Relaxed structures: NaAg2AsO4

In NaAg2AsO4, one As atom in 4 was replaced by Si or Bi. All runs used one cell of 32 atoms, in which the atoms and the lattice relaxed.

NaAg2AsO4 (I-42m), relaxed in r2SCAN:
{"group": "I-42m", "cell": {"a": 4.893, "c": 10.049}, "sites": [["Ag", "4d", 0, 0.5, 0.25], ["As", "2b", 0, 0, 0.5], ["Na", "2a", 0, 0, 0], ["O", "8i", 0.2018, 0.2018, 0.596]]}

NaAg2AsO4 (I-42m), relaxed in r2SCAN+D3(BJ):
{"group": "I-42m", "cell": {"a": 4.851, "c": 10.052}, "sites": [["Ag", "4d", 0, 0.5, 0.25], ["As", "2b", 0, 0, 0.5], ["Na", "2a", 0, 0, 0], ["O", "8i", 0.203, 0.203, 0.596]]}

Si substituting for As in NaAg2AsO4 (I-42m), 1 in 4, spin-polarized, relaxed in r2SCAN:
{"group": "I-4m2", "cell": {"a": 6.904, "c": 19.766}, "sites": [["Ag", "16j", 0.2294, 0.2416, 0.6219], ["As", "2a", 0, 0, 0], ["As", "2c", 0, 0.5, 0.25], ["As", "2d", 0, 0.5, 0.75], ["Na", "4e", 0, 0, 0.2473], ["Na", "4f", 0, 0.5, 0.0023], ["O", "8i", 0, 0.199, 0.5446], ["O", "8i", 0, 0.2001, 0.0502], ["O", "8i", 0, 0.2978, 0.2986], ["O", "8i", 0, 0.2988, 0.7995], ["Si", "2b", 0, 0, 0.5]]}

Si substituting for As in NaAg2AsO4 (I-42m), 1 in 4, spin-polarized, relaxed in PBEsol:
{"group": "I-4m2", "cell": {"a": 6.933, "c": 19.411}, "sites": [["Ag", "16j", 0.2272, 0.2406, 0.6218], ["As", "2a", 0, 0, 0], ["As", "2c", 0, 0.5, 0.25], ["As", "2d", 0, 0.5, 0.75], ["Na", "4e", 0, 0, 0.2469], ["Na", "4f", 0, 0.5, 0.0032], ["O", "8i", 0, 0.2003, 0.0519], ["O", "8i", 0, 0.2006, 0.5449], ["O", "8i", 0, 0.2968, 0.2996], ["O", "8i", 0, 0.298, 0.8007], ["Si", "2b", 0, 0, 0.5]]}

Si substituting for As in NaAg2AsO4 (I-42m), 1 in 4, spin-polarized, relaxed in r2SCAN+D3(BJ):
{"group": "I-4m2", "cell": {"a": 6.851, "c": 19.748}, "sites": [["Ag", "16j", 0.2293, 0.2418, 0.6219], ["As", "2a", 0, 0, 0], ["As", "2c", 0, 0.5, 0.25], ["As", "2d", 0, 0.5, 0.75], ["Na", "4e", 0, 0, 0.2475], ["Na", "4f", 0, 0.5, 0.0025], ["O", "8i", 0, 0.2004, 0.5445], ["O", "8i", 0, 0.201, 0.0504], ["O", "8i", 0, 0.2967, 0.2986], ["O", "8i", 0, 0.2976, 0.7995], ["Si", "2b", 0, 0, 0.5]]}

Bi substituting for As in NaAg2AsO4 (I-42m), 1 in 4, relaxed in r2SCAN:
{"group": "I-4m2", "cell": {"a": 6.965, "c": 20.437}, "sites": [["Ag", "16j", 0.2306, 0.2402, 0.1282], ["As", "2a", 0, 0, 0], ["As", "2c", 0, 0.5, 0.25], ["As", "2d", 0, 0.5, 0.75], ["Bi", "2b", 0, 0, 0.5], ["Na", "4e", 0, 0, 0.2548], ["Na", "4f", 0, 0.5, 0.5025], ["O", "8i", 0, 0.2025, 0.0463], ["O", "8i", 0, 0.228, 0.561], ["O", "8i", 0, 0.2967, 0.7957], ["O", "8i", 0, 0.3009, 0.2981]]}

Bi substituting for As in NaAg2AsO4 (I-42m), 1 in 4, relaxed in PBEsol:
{"group": "I-4m2", "cell": {"a": 7.014, "c": 19.942}, "sites": [["Ag", "16j", 0.2319, 0.2397, 0.1279], ["As", "2a", 0, 0, 0], ["As", "2c", 0, 0.5, 0.25], ["As", "2d", 0, 0.5, 0.75], ["Bi", "2b", 0, 0, 0.5], ["Na", "4e", 0, 0, 0.2557], ["Na", "4f", 0, 0.5, 0.5035], ["O", "8i", 0, 0.2036, 0.0474], ["O", "8i", 0, 0.2284, 0.5635], ["O", "8i", 0, 0.2956, 0.7967], ["O", "8i", 0, 0.3007, 0.2996]]}

Bi substituting for As in NaAg2AsO4 (I-42m), 1 in 4, relaxed in r2SCAN+D3(BJ):
{"group": "I-4m2", "cell": {"a": 6.901, "c": 20.451}, "sites": [["Ag", "16j", 0.2293, 0.2402, 0.1282], ["As", "2a", 0, 0, 0], ["As", "2c", 0, 0.5, 0.25], ["As", "2d", 0, 0.5, 0.75], ["Bi", "2b", 0, 0, 0.5], ["Na", "4e", 0, 0, 0.2547], ["Na", "4f", 0, 0.5, 0.5027], ["O", "8i", 0, 0.2042, 0.0461], ["O", "8i", 0, 0.2288, 0.5613], ["O", "8i", 0, 0.2953, 0.7957], ["O", "8i", 0, 0.2996, 0.298]]}

Bi substituting for As in NaAg2AsO4 (I-42m), 1 in 4, relaxed in HSE06:
{"group": "I-4m2", "cell": {"a": 7.077, "c": 20.27}, "sites": [["Ag", "16j", 0.2354, 0.2426, 0.1282], ["As", "2a", 0, 0, 0], ["As", "2c", 0, 0.5, 0.25], ["As", "2d", 0, 0.5, 0.75], ["Bi", "2b", 0, 0, 0.5], ["Na", "4e", 0, 0, 0.254], ["Na", "4f", 0, 0.5, 0.5016], ["O", "8i", 0, 0.198, 0.0471], ["O", "8i", 0, 0.2256, 0.5588], ["O", "8i", 0, 0.3004, 0.7961], ["O", "8i", 0, 0.3038, 0.2979]]}
